Relaxed surfaces of LaTe (Fm-3m)

Miller indices refer to the conventional cell with roughly a = 6.4 Å. A slab's termination, or an adsorbate's site, needn't be the most stable one. Unless it was free, the lattice is the bulk crystal's, which may come from another functional.

A (100) slab (4 La and 4 Te atoms), relaxed in PBEsol:
8
Lattice="4.5185 0 0 0 4.5185 0 0 0 25.2252" pbc="T T F"
Te 0 0 7.565
La 2.259 2.259 8.044
La 0 0 10.84
Te 2.259 2.259 11.157
Te 0 0 14.069
La 2.259 2.259 14.385
La 0 0 17.181
Te 2.259 2.259 17.66

A (100) slab with Te2 beyond the crystal's formula (8 La and 10 Te atoms), relaxed in PBEsol:
18
Lattice="4.5185 0 0 0 9.037 0 0 0 28.4202" pbc="T T F"
La 2.259 2.259 7.834
Te 0 0.081 7.885
Te 0 4.437 7.885
Te 2.259 6.778 10.934
Te 2.259 2.259 10.997
La 0 4.562 10.969
La 0 8.993 10.969
Te 0 0 14.21
La 2.259 2.259 14.21
Te 0 4.518 14.21
La 2.259 6.778 14.21
Te 2.259 2.259 17.423
La 0 4.562 17.451
Te 2.259 6.778 17.487
La 0 8.993 17.451
Te 0 0.081 20.535
Te 0 4.437 20.535
La 2.259 2.259 20.586
